Relaxed surfaces of La2AlN3 (C2/c)

Miller indices refer to the conventional cell with roughly a = 5.7 Å, b = 10.9 Å, c = 11.9 Å, beta = 92.0°. A slab's termination, or an adsorbate's site, needn't be the most stable one. Unless it was free, the lattice is the bulk crystal's, which may come from another functional.

A (101) slab (16 Al, 32 La and 48 N atoms), relaxed in r2SCAN with the first 48 atoms held:
96
Lattice="10.8571 0 0 0 12.9871 0 0 0 25.0468" pbc="T T F"
Al 5.436 5.684 10.429
Al 10.85 12.178 10.429
La 2.237 5.501 10.47
La 3.192 11.995 10.47
N 4.36 4.177 10.89
La 9.713 4.696 10.863
N 7.29 5.444 10.912
N 1.068 10.67 10.89
La 6.573 11.189 10.863
N 8.996 11.937 10.912
N 0.929 0.626 11.219
N 5.421 0.626 11.219
N 0.008 7.12 11.219
N 4.499 7.12 11.219
N 8.996 2.303 11.526
N 1.068 3.57 11.548
N 7.29 8.796 11.526
N 4.36 10.063 11.548
La 6.573 3.051 11.576
La 9.713 9.544 11.576
Al 10.85 2.062 12.009
La 3.192 2.245 11.968
Al 5.436 8.556 12.009
La 2.237 8.738 11.968
Al 5.422 0.297 13.038
Al 0.007 6.791 13.038
La 8.621 0.114 13.079
La 7.665 6.608 13.079
N 3.567 0.057 13.521
N 9.789 5.283 13.498
La 4.285 5.802 13.471
N 1.861 6.55 13.521
N 6.497 11.777 13.498
La 1.144 12.296 13.471
N 6.358 1.733 13.828
N 10.85 1.733 13.828
N 5.436 8.227 13.828
N 9.928 8.227 13.828
N 3.567 3.409 14.135
N 1.861 9.903 14.135
La 1.144 4.157 14.184
N 6.497 4.676 14.157
La 4.285 10.651 14.184
N 9.789 11.17 14.157
Al 5.422 3.169 14.618
La 8.621 3.352 14.577
Al 0.007 9.662 14.618
La 7.665 9.845 14.577
Al 0.059 4.543 8.114
Al 5.369 11.037 8.114
La 7.599 4.532 8.199
La 8.687 11.026 8.199
N 9.779 3.122 8.445
La 4.201 3.642 8.36
N 1.826 4.173 8.411
N 6.507 9.615 8.445
La 1.228 10.135 8.36
N 3.603 10.666 8.411
N 5.582 5.881 8.559
N 9.953 6.01 8.626
N 10.704 12.374 8.559
N 6.333 12.504 8.626
La 1.22 1.728 8.893
La 4.208 8.222 8.893
N 6.529 2.596 9.018
N 9.757 9.09 9.018
N 3.579 1.434 9.101
N 1.849 7.927 9.101
Al 5.425 1.008 9.364
La 8.619 1.259 9.353
Al 0.004 7.501 9.364
La 7.667 7.752 9.353
La 3.19 1.101 15.694
Al 10.853 1.352 15.683
La 2.238 7.594 15.694
Al 5.432 7.845 15.683
N 9.008 0.926 15.945
N 7.278 7.419 15.945
N 4.328 6.256 16.029
N 1.101 12.75 16.029
La 6.649 0.631 16.154
La 9.637 7.125 16.154
N 0.905 2.843 16.421
N 4.524 9.336 16.421
N 5.275 2.972 16.488
N 0.154 9.466 16.488
N 9.031 4.68 16.636
N 1.078 5.731 16.602
N 7.255 11.174 16.636
N 4.351 12.225 16.602
La 6.656 5.211 16.687
La 9.629 11.705 16.687
La 3.259 4.32 16.848
La 2.17 10.814 16.848
Al 10.798 4.309 16.933
Al 5.488 10.803 16.933
